Relaxed structures from a DFT study of Al at the coincidence interface of Rh(111) with Al-terminated α-Al2O3(0001)

They can include metastable forms and reference structures, such as a clean host or a free molecule. Learned potentials proposed many of the starting structures, and made any amorphous part.

A periodic cell (Al33O48Rh84), relaxed in r2SCAN with the first 28 atoms held:
165
Lattice="8.0621 4.6547 0 -8.0621 4.6547 0 0 0 24.9" pbc="T T T"
O 1.308 0.843 20.363
O 2.65 3.04 20.363
O 0.077 3.103 20.363
O -2.723 3.17 20.363
O 5.339 3.17 20.363
O -3.954 5.43 20.363
O -1.381 5.367 20.363
O 4.108 5.43 20.363
O 6.681 5.367 20.363
O 1.308 5.498 20.363
O 2.65 7.694 20.363
O 0.077 7.758 20.363
Al -1.342 2.329 20.955
Al -5.374 4.656 20.955
Al 2.689 4.656 20.955
Al -1.342 6.983 20.955
Rh 0.012 1.549 23.277
Rh 2.687 1.564 23.277
Rh -4.019 3.876 23.277
Rh -1.344 3.892 23.277
Rh 1.336 3.872 23.277
Rh 4.043 3.876 23.277
Rh 6.718 3.892 23.277
Rh -2.695 6.2 23.277
Rh 0.012 6.203 23.277
Rh 2.687 6.219 23.277
Rh 5.367 6.2 23.277
Rh 1.336 8.527 23.277
Rh -1.343 0.788 0.514
Rh -5.373 3.115 0.514
Rh -2.679 3.095 0.514
Rh -0.013 3.099 0.512
Rh 2.689 3.116 0.512
Rh -6.709 5.422 0.512
Rh -4.043 5.426 0.513
Rh -1.344 5.444 0.514
Rh 1.353 5.423 0.514
Rh 4.019 5.427 0.514
Rh -2.677 7.75 0.514
Rh -0.012 7.752 0.513
Rh 0.002 0.001 2.66
Rh -4.032 2.328 2.663
Rh -1.342 2.328 2.675
Rh 1.343 2.328 2.657
Rh 4.029 2.33 2.659
Rh -5.376 4.657 2.675
Rh -2.69 4.656 2.657
Rh -0.002 4.652 2.659
Rh 2.687 4.653 2.675
Rh 5.376 4.656 2.657
Rh -1.344 6.983 2.677
Rh 1.343 6.98 2.657
Rh -0.001 1.55 4.841
Rh -2.689 1.554 4.845
Rh 2.688 1.552 4.841
Rh -4.032 3.877 4.845
Rh -1.349 3.882 4.841
Rh 1.342 3.881 4.842
Rh 4.035 3.881 4.84
Rh -2.689 6.21 4.843
Rh -0.002 6.204 4.842
Rh 2.689 6.207 4.845
Rh -1.342 8.533 4.842
Rh 1.343 8.528 4.841
Rh -1.341 0.775 7.021
Rh -2.702 3.11 7.021
Rh -0.009 3.108 7.006
Rh 2.696 3.109 7.006
Rh 5.384 3.11 7.023
Rh -6.718 5.42 7.006
Rh -4.032 5.434 7.021
Rh -1.355 5.436 7.023
Rh 1.341 5.429 7.021
Rh 4.043 5.439 7.021
Rh 0 7.747 7.022
Rh 2.688 7.743 7.021
Rh -1.37 2.345 9.146
Rh 1.342 2.326 9.102
Rh -5.378 4.624 9.145
Rh 2.713 4.668 9.147
Rh 4.058 2.353 9.166
Rh -2.699 4.654 9.187
Rh -0.038 4.667 9.165
Rh 5.378 4.663 9.187
Rh -1.345 6.983 9.196
Rh 1.348 6.972 9.186
Rh 4.03 6.981 9.241
Rh 0.007 9.272 9.165
Rh -0.042 1.51 11.195
Rh 1.324 3.932 11.194
Rh -5.323 6.191 11.194
Rh -1.392 3.832 11.375
Rh 6.642 3.841 11.384
Rh -6.661 3.862 11.374
Rh -4.034 3.936 11.396
Rh 4.01 3.939 11.376
Rh -2.622 6.16 11.383
Rh 2.633 6.177 11.397
Rh 5.422 6.174 11.397
Rh 0.001 6.286 11.383
Al 1.344 2.328 12.968
Al 8.028 4.644 13.348
Al 0.008 4.69 13.348
Al -4.004 6.958 13.348
Al -4.03 2.328 13.404
O 6.588 3.853 13.828
O -4.013 4.003 13.826
O -2.599 6.107 13.828
O 5.473 6.129 13.825
O 2.572 6.161 13.825
O 0.043 6.332 13.829
O -6.651 3.842 13.855
O -1.409 3.839 13.854
O 4.029 3.956 13.854
O 0.119 1.599 14.059
O 2.587 1.632 14.059
O 1.325 3.752 14.06
Al -1.357 2.332 14.848
Al -5.371 4.641 14.848
Al 2.698 4.665 14.848
Al -1.343 6.982 14.795
Al 5.373 4.649 15.052
Al -2.68 4.657 15.052
Al 1.339 6.988 15.052
Al 1.344 2.328 15.502
O -1.352 0.872 16.02
O -2.615 3.059 15.999
O -5.371 3.188 15.999
O -4.109 5.376 16.02
O 1.431 5.391 16.02
O 3.958 5.391 15.999
O -1.339 5.534 16
O -2.6 7.704 16
O -0.091 7.71 16
O -0.136 3.06 16.124
O 2.719 3.244 16.124
O -6.611 5.334 16.124
Al -4.03 2.328 16.923
Al -0.009 4.696 16.954
Al -3.991 6.971 16.954
Al -0.029 9.282 16.954
Al -1.353 2.337 17.447
Al -5.376 4.642 17.447
Al 2.701 4.66 17.446
Al -1.343 6.983 17.397
O 0.016 1.44 18.216
O 2.778 1.622 18.216
O -4.008 3.768 18.206
O 4.068 3.776 18.223
O 1.24 3.923 18.216
O 6.798 3.942 18.206
O -1.271 3.963 18.223
O 0.016 6.107 18.205
O -2.78 6.244 18.205
O 5.268 6.244 18.206
O 2.774 6.282 18.206
O 1.236 8.555 18.223
Al 1.345 2.329 19.262
Al -2.686 4.657 19.254
Al 5.377 4.655 19.254
Al 1.344 6.983 19.254
Al -4.03 2.328 19.501
Al 4.034 2.331 19.508
Al -8.059 4.653 19.508
Al -0.002 4.655 19.508

A periodic cell (Al33O48Rh84), relaxed in r2SCAN with the first 28 atoms held:
165
Lattice="8.0621 4.6547 0 -8.0621 4.6547 0 0 0 24.9" pbc="T T T"
O 1.308 0.843 20.363
O 2.65 3.04 20.363
O 0.077 3.103 20.363
O -2.723 3.17 20.363
O 5.339 3.17 20.363
O -3.954 5.43 20.363
O -1.381 5.367 20.363
O 4.108 5.43 20.363
O 6.681 5.367 20.363
O 1.308 5.498 20.363
O 2.65 7.694 20.363
O 0.077 7.758 20.363
Al -1.342 2.329 20.955
Al -5.374 4.656 20.955
Al 2.689 4.656 20.955
Al -1.342 6.983 20.955
Rh 0.012 1.549 23.277
Rh 2.687 1.564 23.277
Rh -4.019 3.876 23.277
Rh -1.344 3.892 23.277
Rh 1.336 3.872 23.277
Rh 4.043 3.876 23.277
Rh 6.718 3.892 23.277
Rh -2.695 6.2 23.277
Rh 0.012 6.203 23.277
Rh 2.687 6.219 23.277
Rh 5.367 6.2 23.277
Rh 1.336 8.527 23.277
Rh -1.342 0.788 0.511
Rh -5.375 3.116 0.512
Rh -2.679 3.095 0.51
Rh -0.013 3.099 0.51
Rh 2.69 3.116 0.512
Rh -6.709 5.422 0.511
Rh -4.044 5.427 0.512
Rh -1.342 5.443 0.511
Rh 1.354 5.423 0.511
Rh 4.019 5.426 0.511
Rh -2.678 7.749 0.512
Rh -0.012 7.752 0.511
Rh -4.03 2.33 2.656
Rh -1.344 2.328 2.673
Rh 1.341 2.329 2.652
Rh 4.031 2.328 2.658
Rh -5.378 4.657 2.672
Rh -2.688 4.653 2.652
Rh 0.001 4.652 2.655
Rh 2.69 4.657 2.672
Rh 5.375 4.656 2.652
Rh 8.058 4.655 2.656
Rh -1.344 6.979 2.672
Rh 1.343 6.982 2.654
Rh 0.001 1.551 4.836
Rh 2.687 1.554 4.838
Rh -4.036 3.881 4.835
Rh -1.344 3.881 4.836
Rh 1.347 3.882 4.835
Rh 4.032 3.877 4.838
Rh -2.69 6.206 4.839
Rh 0.002 6.204 4.836
Rh 2.688 6.21 4.836
Rh 5.372 6.206 4.836
Rh -1.344 8.529 4.835
Rh 1.339 8.533 4.837
Rh -5.385 3.112 7.016
Rh -2.697 3.109 6.997
Rh 0.009 3.11 6.997
Rh 2.704 3.112 7.012
Rh -6.719 5.428 7.014
Rh -4.048 5.441 7.013
Rh -1.341 5.432 7.014
Rh 1.356 5.436 7.016
Rh 4.028 5.433 7.014
Rh 6.718 5.42 6.997
Rh -2.689 7.74 7.013
Rh -0.003 7.745 7.016
Rh -1.345 2.328 9.097
Rh 1.367 2.347 9.123
Rh 5.379 4.623 9.122
Rh -2.719 4.666 9.121
Rh 4.029 2.328 9.234
Rh -4.063 2.357 9.151
Rh -5.384 4.665 9.194
Rh 0.04 4.666 9.152
Rh 2.698 4.657 9.194
Rh -1.349 6.971 9.194
Rh 1.342 6.981 9.182
Rh -0.011 9.268 9.151
Rh 0.058 1.492 11.169
Rh -1.329 3.96 11.17
Rh 5.293 6.181 11.171
Rh 2.639 1.527 11.392
Rh 1.379 3.829 11.366
Rh -4.012 3.935 11.364
Rh 4.029 3.93 11.392
Rh 6.653 3.869 11.365
Rh -2.648 6.178 11.39
Rh 2.614 6.163 11.386
Rh -0.005 6.287 11.386
Rh 1.411 8.493 11.385
Al -1.344 2.327 12.868
Al 4.032 2.328 13.407
Al -8.036 4.658 13.35
Al -0.016 4.676 13.351
Al 4.021 6.958 13.35
O 2.554 1.534 13.83
O 4.082 4.004 13.83
O -2.605 6.1 13.831
O 2.573 6.17 13.814
O 0.026 6.324 13.815
O 1.432 8.453 13.815
O 1.375 3.783 13.86
O 6.62 3.9 13.859
O -3.964 3.954 13.86
O -2.576 1.58 14.016
O -0.079 1.634 14.015
O -1.375 3.769 14.015
Al -5.367 4.648 14.787
Al 2.678 4.652 14.787
Al -1.341 6.993 14.787
Al 1.344 6.983 15.046
Al 1.354 2.336 15.106
Al 5.377 4.643 15.105
Al -2.699 4.66 15.106
Al -1.343 2.328 15.199
O -5.373 3.203 15.994
O 2.703 3.209 15.998
O -6.636 5.373 16.005
O -4.129 5.391 15.999
O 1.43 5.381 15.993
O 3.941 5.39 16.005
O -1.333 5.53 16.005
O -2.603 7.693 15.998
O -0.086 7.71 15.994
O -1.383 0.842 16.149
O -0.036 3.036 16.149
O -2.61 3.106 16.149
Al 4.032 2.328 16.93
Al 0.014 4.678 16.948
Al 4.005 6.983 16.948
Al 0.013 9.287 16.948
Al -5.375 4.659 17.398
Al 2.692 4.655 17.398
Al -1.345 6.98 17.398
Al -1.343 2.328 17.615
O 0.04 1.429 18.249
O 2.771 1.626 18.196
O -4.028 3.776 18.218
O 4.054 3.772 18.196
O 1.254 3.93 18.218
O 6.808 3.933 18.218
O -1.255 3.975 18.249
O 0.021 6.107 18.199
O -2.791 6.242 18.196
O 5.249 6.235 18.249
O 2.765 6.275 18.199
O 1.248 8.567 18.199
Al 1.345 6.983 19.244
Al 1.357 2.332 19.258
Al 5.373 4.643 19.258
Al -2.695 4.664 19.258
Al 4.032 2.328 19.495
Al 0.005 4.662 19.511
Al 4.025 6.983 19.511
Al 0.004 9.304 19.511

A periodic cell (Al32O48Rh84), relaxed in r2SCAN with the first 28 atoms held:
164
Lattice="8.0621 4.6547 0 -8.0621 4.6547 0 0 0 24.9" pbc="T T T"
O 1.308 0.843 20.363
O 2.65 3.04 20.363
O 0.077 3.103 20.363
O -2.723 3.17 20.363
O 5.339 3.17 20.363
O -3.954 5.43 20.363
O -1.381 5.367 20.363
O 4.108 5.43 20.363
O 6.681 5.367 20.363
O 1.308 5.498 20.363
O 2.65 7.694 20.363
O 0.077 7.758 20.363
Al -1.342 2.329 20.955
Al -5.374 4.656 20.955
Al 2.689 4.656 20.955
Al -1.342 6.983 20.955
Rh 0.012 1.549 23.277
Rh 2.687 1.564 23.277
Rh -4.019 3.876 23.277
Rh -1.344 3.892 23.277
Rh 1.336 3.872 23.277
Rh 4.043 3.876 23.277
Rh 6.718 3.892 23.277
Rh -2.695 6.2 23.277
Rh 0.012 6.203 23.277
Rh 2.687 6.219 23.277
Rh 5.367 6.2 23.277
Rh 1.336 8.527 23.277
Rh -1.343 0.789 0.541
Rh -5.374 3.116 0.541
Rh -2.677 3.096 0.541
Rh -0.012 3.099 0.541
Rh 2.689 3.116 0.541
Rh -6.708 5.423 0.541
Rh -4.043 5.426 0.541
Rh -1.343 5.444 0.541
Rh 1.354 5.423 0.541
Rh 4.019 5.426 0.54
Rh -2.677 7.75 0.541
Rh -0.012 7.753 0.54
Rh 0 0.001 2.712
Rh -4.031 2.328 2.712
Rh -1.343 2.328 2.73
Rh 1.344 2.328 2.709
Rh 4.031 2.328 2.712
Rh -5.374 4.655 2.73
Rh -2.687 4.655 2.709
Rh 0 4.655 2.712
Rh 2.688 4.655 2.73
Rh 5.375 4.655 2.709
Rh -1.343 6.983 2.73
Rh 1.344 6.983 2.709
Rh -2.687 1.552 4.921
Rh 0.001 1.552 4.92
Rh 2.687 1.552 4.92
Rh -6.718 3.88 4.921
Rh -4.03 3.879 4.92
Rh -1.344 3.879 4.92
Rh 1.344 3.88 4.921
Rh 4.032 3.879 4.92
Rh 6.718 3.88 4.92
Rh -2.687 6.207 4.921
Rh 0.001 6.207 4.92
Rh 2.687 6.207 4.92
Rh -1.343 0.777 7.122
Rh 1.344 0.776 7.123
Rh -5.374 3.104 7.122
Rh -2.687 3.103 7.123
Rh -0.001 3.104 7.122
Rh 2.688 3.104 7.122
Rh 5.375 3.103 7.123
Rh -4.032 5.432 7.122
Rh -1.343 5.432 7.122
Rh 1.344 5.43 7.123
Rh 4.03 5.432 7.122
Rh -0.001 7.759 7.122
Rh 0 0.001 9.32
Rh -4.031 2.328 9.32
Rh -1.344 2.328 9.299
Rh 1.343 2.327 9.285
Rh 4.031 2.328 9.32
Rh -5.375 4.656 9.299
Rh -2.688 4.654 9.285
Rh 0 4.655 9.32
Rh 2.687 4.656 9.299
Rh 5.374 4.654 9.285
Rh -1.344 6.983 9.299
Rh 1.343 6.982 9.285
Rh 2.61 1.509 11.483
Rh -0.001 1.637 11.483
Rh -1.422 3.836 11.483
Rh 1.416 3.834 11.483
Rh 6.641 3.836 11.483
Rh -4.032 3.964 11.483
Rh 4.03 3.964 11.483
Rh -2.616 6.161 11.483
Rh 2.61 6.164 11.483
Rh 5.447 6.161 11.482
Rh -0.001 6.292 11.483
Rh 1.416 8.488 11.483
Al 0 0.001 13.42
Al -4.03 2.328 13.42
Al 4.031 2.328 13.42
Al 0 4.655 13.42
O 2.57 1.523 13.816
O 0.034 1.669 13.816
O 1.428 3.792 13.817
O -1.461 3.85 13.816
O 6.601 3.85 13.816
O -3.997 3.996 13.817
O 4.065 3.995 13.817
O -2.603 6.12 13.817
O 5.459 6.119 13.816
O 2.571 6.178 13.816
O 0.034 6.323 13.816
O 1.427 8.447 13.817
Al -1.343 2.328 14.793
Al -5.375 4.655 14.793
Al 2.688 4.655 14.793
Al -1.343 6.982 14.793
Al 1.344 2.328 15.052
Al -2.687 4.655 15.052
Al 5.375 4.655 15.052
Al 1.344 6.983 15.052
O -1.337 0.874 15.979
O -2.605 3.05 15.979
O -0.087 3.06 15.979
O -5.368 3.201 15.979
O 2.694 3.201 15.979
O -6.636 5.378 15.979
O -4.118 5.388 15.979
O 1.426 5.378 15.979
O 3.944 5.388 15.979
O -1.337 5.528 15.979
O -2.605 7.705 15.979
O -0.087 7.715 15.979
Al 0.001 0.001 16.916
Al -4.03 2.328 16.916
Al 4.032 2.328 16.916
Al 0.001 4.655 16.916
Al -1.343 2.328 17.396
Al -5.374 4.655 17.396
Al 2.688 4.655 17.396
Al -1.343 6.983 17.396
O 0.02 1.446 18.186
O 2.771 1.623 18.186
O -4.01 3.773 18.186
O 4.051 3.773 18.186
O 1.242 3.917 18.186
O -1.26 3.95 18.186
O 6.802 3.95 18.186
O 0.02 6.1 18.186
O -2.789 6.244 18.186
O 5.273 6.244 18.186
O 2.771 6.277 18.186
O 1.242 8.571 18.186
Al 1.345 2.329 19.243
Al -2.686 4.656 19.243
Al 5.376 4.656 19.243
Al 1.345 6.983 19.243
Al 0.001 0.001 19.494
Al -4.03 2.328 19.495
Al 4.032 2.328 19.495
Al 0.001 4.656 19.494

A slab (Al33O48Rh83), relaxed in r2SCAN with the first 28 atoms held:
164
Lattice="8.0621 4.6547 0 -8.0621 4.6547 0 0 0 35.74" pbc="T T F"
O 1.308 0.843 13.251
O 2.65 3.039 13.251
O 0.077 3.103 13.251
O -2.723 3.17 13.251
O 5.34 3.17 13.251
O -3.954 5.43 13.251
O -1.381 5.367 13.251
O 4.108 5.43 13.251
O 6.681 5.367 13.251
O 1.308 5.497 13.251
O 2.65 7.694 13.251
O 0.077 7.757 13.251
Al -1.342 2.328 13.843
Al -5.373 4.655 13.843
Al 2.689 4.655 13.843
Al -1.342 6.983 13.843
Rh 0.012 1.548 16.164
Rh 2.687 1.564 16.164
Rh -4.019 3.876 16.164
Rh -1.344 3.891 16.164
Rh 1.336 3.872 16.164
Rh 4.043 3.876 16.164
Rh 6.718 3.891 16.164
Rh -2.695 6.199 16.164
Rh 0.012 6.203 16.164
Rh 2.687 6.219 16.164
Rh 5.367 6.199 16.164
Rh 1.336 8.527 16.164
Al 0.001 0.001 6.499
Al -4.03 2.328 6.499
Al 4.032 2.328 6.499
Al 0.001 4.655 6.499
O 2.576 1.531 6.707
O 0.04 1.661 6.707
O 1.42 3.792 6.707
O -1.455 3.859 6.707
O 6.607 3.859 6.707
O -3.991 3.988 6.707
O 4.071 3.988 6.707
O -2.611 6.12 6.707
O 5.451 6.12 6.707
O 2.576 6.186 6.707
O 0.04 6.315 6.707
O 1.42 8.447 6.707
Al -1.342 2.328 7.622
Al -5.373 4.655 7.622
Al 2.689 4.655 7.622
Al -1.342 6.983 7.622
Al 1.345 2.328 7.876
Al -2.686 4.655 7.876
Al 5.376 4.655 7.876
Al 1.345 6.983 7.876
O -1.342 0.876 8.884
O -2.6 3.054 8.884
O -0.085 3.055 8.884
O -5.373 3.203 8.884
O 2.689 3.203 8.884
O -6.631 5.381 8.884
O -4.116 5.382 8.884
O 1.431 5.381 8.884
O 3.946 5.382 8.884
O -1.342 5.531 8.884
O -2.6 7.708 8.884
O -0.085 7.709 8.884
Al 0.001 0.001 9.773
Al -4.03 2.328 9.773
Al 4.032 2.328 9.773
Al 0.001 4.655 9.773
Al -1.342 2.328 10.219
Al -5.373 4.655 10.219
Al 2.689 4.655 10.219
Al -1.342 6.983 10.219
O 0.011 1.448 11.09
O 2.774 1.613 11.09
O -4.02 3.776 11.09
O 4.042 3.776 11.09
O -1.257 3.94 11.09
O 1.25 3.923 11.09
O 6.805 3.94 11.09
O 0.011 6.103 11.09
O -2.781 6.251 11.09
O 2.774 6.268 11.09
O 5.281 6.251 11.09
O 1.25 8.578 11.09
Al 1.345 2.328 12.083
Al -2.686 4.655 12.083
Al 5.376 4.655 12.083
Al 1.345 6.983 12.083
Al 0.001 0.001 12.347
Al -4.03 2.328 12.347
Al 4.033 2.328 12.347
Al 0.001 4.655 12.347
Rh -1.344 0.789 18.323
Rh -5.374 3.115 18.326
Rh -2.678 3.094 18.323
Rh -0.014 3.097 18.325
Rh 2.687 3.116 18.325
Rh -6.709 5.422 18.326
Rh -4.043 5.424 18.325
Rh -1.344 5.443 18.326
Rh 1.354 5.422 18.325
Rh 4.018 5.425 18.323
Rh -2.678 7.75 18.326
Rh -0.013 7.753 18.325
Rh -1.347 2.325 20.515
Rh 1.341 2.326 20.495
Rh 4.029 2.327 20.495
Rh -5.376 4.653 20.512
Rh -2.69 4.656 20.499
Rh -0.002 4.653 20.495
Rh 2.684 4.652 20.517
Rh 5.373 4.655 20.498
Rh -1.345 6.981 20.512
Rh 1.342 6.98 20.495
Rh 4.031 6.98 20.498
Rh 0 9.307 20.5
Rh -0.002 1.549 22.705
Rh 2.685 1.55 22.705
Rh -4.031 3.878 22.706
Rh -1.347 3.878 22.705
Rh 1.339 3.876 22.711
Rh 4.028 3.878 22.706
Rh 6.718 3.879 22.706
Rh -2.689 6.207 22.711
Rh -0.002 6.205 22.704
Rh 2.686 6.204 22.706
Rh 5.373 6.205 22.715
Rh 1.343 8.531 22.711
Rh 1.339 0.78 24.913
Rh -2.689 3.102 24.917
Rh 0.008 3.108 24.891
Rh 2.692 3.102 24.914
Rh -4.038 5.423 24.914
Rh -1.342 5.424 24.913
Rh 1.345 5.435 24.914
Rh 4.028 5.428 24.918
Rh 6.717 5.429 24.918
Rh -2.689 7.743 24.892
Rh -0.01 7.756 24.914
Rh 2.674 7.763 24.892
Rh -1.357 2.32 27.099
Rh 1.336 2.329 27.086
Rh -5.38 4.649 27.092
Rh -0.003 4.647 27.086
Rh -2.69 4.655 27.095
Rh 2.682 4.652 27.101
Rh 5.371 4.664 27.094
Rh -4.029 6.981 27.087
Rh -1.351 6.981 27.092
Rh 1.344 6.984 27.087
Rh 4.037 6.974 27.094
Rh -0.001 9.307 27.095
Rh -0.018 1.541 29.249
Rh 2.683 1.549 29.249
Rh -4.024 3.871 29.247
Rh -1.362 3.868 29.249
Rh 1.332 3.872 29.241
Rh 4.026 3.891 29.249
Rh 6.716 3.889 29.247
Rh -2.692 6.211 29.242
Rh -0.004 6.203 29.249
Rh 2.695 6.195 29.249
Rh 1.345 8.527 29.242
Al 5.369 6.202 29.266

A slab (Al33O48Rh83), relaxed in r2SCAN with the first 28 atoms held:
164
Lattice="8.0621 4.6547 0 -8.0621 4.6547 0 0 0 35.74" pbc="T T F"
O 1.308 0.843 13.251
O 2.65 3.039 13.251
O 0.077 3.103 13.251
O -2.723 3.17 13.251
O 5.34 3.17 13.251
O -3.954 5.43 13.251
O -1.381 5.367 13.251
O 4.108 5.43 13.251
O 6.681 5.367 13.251
O 1.308 5.497 13.251
O 2.65 7.694 13.251
O 0.077 7.757 13.251
Al -1.342 2.328 13.843
Al -5.373 4.655 13.843
Al 2.689 4.655 13.843
Al -1.342 6.983 13.843
Rh 0.012 1.548 16.164
Rh 2.687 1.564 16.164
Rh -4.019 3.876 16.164
Rh -1.344 3.891 16.164
Rh 1.336 3.872 16.164
Rh 4.043 3.876 16.164
Rh 6.718 3.891 16.164
Rh -2.695 6.199 16.164
Rh 0.012 6.203 16.164
Rh 2.687 6.219 16.164
Rh 5.367 6.199 16.164
Rh 1.336 8.527 16.164
Al 0.001 0.001 6.498
Al -4.03 2.328 6.498
Al 4.032 2.328 6.498
Al 0.001 4.655 6.498
O 2.576 1.531 6.706
O 0.04 1.661 6.706
O 1.42 3.792 6.706
O -1.455 3.859 6.706
O 6.607 3.859 6.706
O -3.991 3.988 6.706
O 4.071 3.988 6.706
O -2.611 6.12 6.706
O 5.451 6.12 6.706
O 2.576 6.186 6.706
O 0.039 6.315 6.706
O 1.42 8.447 6.706
Al -1.342 2.328 7.621
Al -5.373 4.655 7.621
Al 2.689 4.655 7.621
Al -1.342 6.983 7.621
Al 1.345 2.328 7.875
Al -2.686 4.655 7.875
Al 5.376 4.655 7.875
Al 1.345 6.983 7.875
O -1.342 0.876 8.883
O -2.6 3.054 8.883
O -0.085 3.055 8.883
O -5.373 3.203 8.883
O 2.689 3.203 8.883
O -6.631 5.381 8.883
O -4.116 5.382 8.883
O 1.431 5.381 8.883
O 3.946 5.382 8.883
O -1.342 5.531 8.883
O -2.6 7.708 8.883
O -0.085 7.709 8.883
Al 0.001 0.001 9.772
Al -4.03 2.328 9.772
Al 4.032 2.328 9.772
Al 0.001 4.655 9.771
Al -1.342 2.328 10.218
Al -5.373 4.655 10.218
Al 2.689 4.655 10.218
Al -1.342 6.983 10.218
O 0.011 1.448 11.089
O 2.774 1.613 11.089
O -4.02 3.776 11.089
O 4.042 3.775 11.089
O -1.257 3.94 11.089
O 1.25 3.923 11.089
O 6.805 3.941 11.089
O 0.011 6.103 11.089
O -2.781 6.251 11.089
O 2.774 6.268 11.089
O 5.281 6.251 11.089
O 1.25 8.578 11.089
Al 1.345 2.328 12.082
Al -2.686 4.655 12.082
Al 5.376 4.655 12.082
Al 1.345 6.983 12.082
Al 0.001 0.001 12.346
Al -4.03 2.328 12.346
Al 4.033 2.328 12.347
Al 0.001 4.655 12.346
Rh -1.343 0.79 18.324
Rh -5.374 3.117 18.323
Rh -2.676 3.095 18.324
Rh -0.013 3.097 18.323
Rh 2.688 3.117 18.323
Rh -6.706 5.421 18.327
Rh -4.044 5.425 18.323
Rh -1.343 5.446 18.327
Rh 1.355 5.422 18.323
Rh 4.017 5.424 18.326
Rh -2.676 7.749 18.323
Rh -0.013 7.752 18.323
Rh 0 0 20.492
Rh -1.344 2.327 20.516
Rh 1.343 2.326 20.492
Rh 4.03 2.327 20.494
Rh -5.371 4.652 20.518
Rh -2.687 4.655 20.492
Rh -0.001 4.655 20.492
Rh 2.683 4.652 20.518
Rh 5.373 4.655 20.492
Rh -1.344 6.987 20.518
Rh 1.343 6.982 20.494
Rh 4.03 6.98 20.492
Rh -2.686 1.553 22.708
Rh -0.002 1.553 22.707
Rh 2.684 1.555 22.706
Rh -4.037 3.882 22.697
Rh -1.344 3.877 22.707
Rh 1.348 3.882 22.698
Rh 4.035 3.88 22.706
Rh -2.689 6.202 22.706
Rh 0.001 6.202 22.706
Rh 2.69 6.21 22.706
Rh -1.344 8.528 22.697
Rh 1.339 8.535 22.706
Rh -1.343 0.782 24.912
Rh 1.34 0.779 24.911
Rh -5.375 3.106 24.913
Rh -2.682 3.101 24.912
Rh -0.004 3.101 24.91
Rh 2.688 3.106 24.913
Rh -4.033 5.431 24.912
Rh -1.344 5.427 24.911
Rh 1.346 5.431 24.913
Rh 4.035 5.433 24.912
Rh -2.685 7.757 24.913
Rh -0.001 7.757 24.912
Rh -0.011 0.018 27.087
Rh -4.01 2.328 27.086
Al -1.344 2.328 27.115
Rh 1.323 2.328 27.085
Rh 4.031 2.328 27.081
Rh -2.678 4.638 27.086
Rh -0.011 4.637 27.085
Rh -5.377 4.657 27.087
Rh 2.688 4.656 27.088
Rh 5.385 4.673 27.086
Rh -1.344 6.98 27.087
Rh 1.343 6.982 27.081
Rh -2.674 1.56 29.225
Rh -0.017 1.561 29.225
Rh 2.687 1.552 29.228
Rh -6.718 3.878 29.229
Rh -4.034 3.879 29.231
Rh -1.345 3.861 29.225
Rh 1.343 3.879 29.232
Rh 4.029 3.878 29.229
Rh 6.717 3.877 29.231
Rh -2.689 6.208 29.229
Rh -0.001 6.207 29.228
Rh 2.685 6.206 29.229
